Relaxed structures: Pnma BaCl2(100) on Fm-3m PbSe(100)

2 cells of BaCl2(100) on 5 of PbSe(100), with [001] along [01-3]; the film is strained by +3.2% and +3.1% in the plane and −3.4% along its normal. The learned potential PET-MAD placed the film on the substrate, for up to three pairs of terminations. DFT then relaxed up to 6 Å on each side of the interface, with the rest of the substrate held and the rest of the film rigid, and the same atoms of each slab alone.

The interface (20 Ba, 40 Cl, 40 Pb and 40 Se atoms), relaxed in r2SCAN+rVV10:
140
Lattice="4.3452 8.6904 0 -8.6904 4.3452 0 0 0 56" pbc="T T F"
Se -4.348 4.338 7.041
Se -0.002 4.338 7.041
Se -4.348 8.683 7.041
Se -0.003 8.683 7.041
Se -4.348 13.028 7.041
Pb -2.178 2.171 7.062
Pb -6.523 6.516 7.062
Pb -2.178 6.516 7.062
Pb 2.167 6.516 7.062
Pb -2.178 10.861 7.062
Se -2.177 2.169 9.946
Pb -4.349 4.345 9.939
Pb -0.003 4.345 9.939
Se -6.522 6.514 9.946
Se -2.177 6.514 9.946
Se 2.168 6.514 9.946
Pb -4.349 8.69 9.939
Pb -0.003 8.69 9.939
Pb 4.342 8.69 9.939
Se -2.177 10.859 9.946
Se 0 0 13.148
Pb -2.173 2.173 13.148
Se -4.345 4.345 13.148
Se 0 4.345 13.148
Pb -6.518 6.518 13.148
Pb -2.173 6.518 13.148
Pb 2.173 6.518 13.148
Se -4.345 8.69 13.148
Se 0 8.69 13.148
Pb -2.173 10.863 13.148
Pb 0 0 16.22
Se -2.173 2.173 16.22
Pb -4.345 4.345 16.22
Pb 0 4.345 16.22
Se -6.518 6.518 16.22
Se -2.173 6.518 16.22
Se 2.173 6.518 16.22
Pb -4.345 8.69 16.22
Pb 0 8.69 16.22
Se -2.173 10.863 16.22
Se 0 0 19.293
Pb -2.173 2.173 19.293
Se -4.345 4.345 19.293
Se 0 4.345 19.293
Pb -6.518 6.518 19.293
Pb -2.173 6.518 19.293
Pb 2.173 6.518 19.293
Se -4.345 8.69 19.293
Se 0 8.69 19.293
Pb -2.173 10.863 19.293
Pb 0 0 22.365
Se -2.173 2.173 22.365
Pb -4.345 4.345 22.365
Pb 0 4.345 22.365
Se -6.518 6.518 22.365
Se -2.173 6.518 22.365
Se 2.173 6.518 22.365
Pb -4.345 8.69 22.365
Pb 0 8.69 22.365
Se -2.173 10.863 22.365
Se -4.297 4.341 25.4
Pb -2.16 2.159 25.51
Se 0.007 4.316 25.505
Pb -6.507 6.461 25.486
Se -4.326 8.682 25.519
Se 0.01 8.688 25.544
Se 4.322 8.663 25.487
Pb -2.167 10.893 25.529
Pb -2.125 6.499 25.556
Pb 2.141 6.493 25.568
Pb -4.283 4.338 28.389
Se -6.42 6.455 28.367
Pb -4.353 8.647 28.368
Pb 0.063 4.174 28.503
Pb 4.264 8.626 28.464
Pb -0.06 8.765 28.486
Se -2.186 10.915 28.459
Se -2.157 2.151 28.573
Se 2.145 6.452 28.599
Se -2.099 6.571 28.613
Cl 0.664 2.892 31.219
Cl -3.739 4.724 31.238
Cl 3.581 8.174 31.474
Cl -0.794 10.026 31.596
Ba -2.181 2.194 32.305
Ba -2.335 7.461 32.261
Ba -6.557 4.369 32.419
Ba 2.099 5.545 32.406
Cl -5.206 7.229 33.102
Cl -0.834 5.053 33.162
Cl 1.022 8.274 34.015
Cl -3.513 10.534 33.977
Cl 0.232 1.576 34.528
Cl -4.157 3.745 34.545
Cl 1.942 5.028 35.428
Cl -2.409 7.232 35.362
Ba 3.308 7.757 36.134
Ba -1.037 9.93 36.134
Ba -1.036 4.498 36.2
Ba -5.382 6.67 36.2
Cl -2.399 1.769 36.922
Cl -6.745 3.942 36.922
Cl 0.221 7.007 37.848
Cl -4.125 9.18 37.848
Cl 0.897 2.924 38.262
Cl -3.448 5.096 38.262
Cl 3.514 8.162 39.191
Cl -0.831 10.335 39.191
Ba 2.157 5.432 39.913
Ba -2.188 7.605 39.913
Ba -2.19 2.172 39.978
Ba -6.536 4.345 39.978
Cl -0.83 4.902 40.699
Cl -5.176 7.074 40.699
Cl 0.897 8.355 41.628
Cl -3.448 10.527 41.628
Cl 0.22 1.576 42.043
Cl -4.126 3.748 42.043
Cl 1.947 5.028 42.968
Cl -2.398 7.2 42.968
Ba 3.308 7.757 43.691
Ba -1.037 9.93 43.691
Ba -1.036 4.498 43.756
Ba -5.382 6.67 43.756
Cl -2.394 1.784 44.445
Cl -6.739 3.957 44.445
Cl 0.197 6.967 45.433
Cl -4.148 9.14 45.433
Cl 0.891 2.919 45.924
Cl -3.454 5.092 45.924
Cl 3.575 8.275 46.73
Cl -0.77 10.448 46.73
Ba -2.199 2.162 47.457
Ba -6.545 4.335 47.457
Ba 2.184 5.514 47.687
Ba -2.162 7.687 47.687
Cl -0.901 4.785 48.572
Cl -5.246 6.957 48.572
Cl 0.807 8.198 48.889
Cl -3.538 10.37 48.889

The strained slab of Pnma BaCl2(100) alone (20 Ba and 40 Cl atoms), relaxed in r2SCAN+rVV10:
60
Lattice="4.3452 8.6904 0 -8.6904 4.3452 0 0 0 32" pbc="T T F"
Cl 0.818 2.749 7.08
Cl -3.525 4.921 7.08
Cl 3.448 8.011 7.431
Cl -0.896 10.183 7.432
Ba -2.157 2.232 8.255
Ba -6.503 4.403 8.258
Ba 2.14 5.387 8.503
Ba -2.205 7.561 8.504
Cl -0.776 4.988 9.223
Cl -5.121 7.16 9.222
Cl 0.88 8.303 10.036
Cl -3.465 10.476 10.034
Cl 0.205 1.516 10.514
Cl -4.143 3.689 10.514
Cl 1.951 5.012 11.512
Cl -2.394 7.185 11.513
Ba 3.31 7.732 12.19
Ba -1.035 9.905 12.19
Ba -1.035 4.473 12.256
Ba -5.38 6.646 12.256
Cl -2.397 1.744 12.978
Cl -6.743 3.917 12.978
Cl 0.223 6.982 13.904
Cl -4.123 9.155 13.904
Cl 0.899 2.899 14.318
Cl -3.446 5.071 14.318
Cl 3.516 8.137 15.247
Cl -0.829 10.31 15.247
Ba -2.188 2.148 16.035
Ba -6.534 4.32 16.035
Ba 2.159 5.407 15.969
Ba -2.186 7.58 15.969
Cl -0.828 4.877 16.755
Cl -5.174 7.05 16.755
Cl 0.899 8.33 17.684
Cl -3.446 10.502 17.684
Cl 0.222 1.551 18.099
Cl -4.124 3.724 18.099
Cl 1.949 5.003 19.024
Cl -2.396 7.175 19.024
Ba 3.31 7.732 19.747
Ba -1.035 9.905 19.747
Ba -1.035 4.473 19.813
Ba -5.38 6.646 19.813
Cl -2.392 1.759 20.501
Cl -6.737 3.932 20.501
Cl 0.199 6.943 21.489
Cl -4.146 9.115 21.489
Cl 0.893 2.894 21.98
Cl -3.452 5.067 21.98
Cl 3.577 8.251 22.787
Cl -0.768 10.423 22.787
Ba -2.197 2.137 23.514
Ba -6.543 4.31 23.514
Ba 2.186 5.489 23.743
Ba -2.16 7.662 23.743
Cl -0.899 4.76 24.628
Cl -5.244 6.932 24.628
Cl 0.809 8.173 24.945
Cl -3.537 10.346 24.945
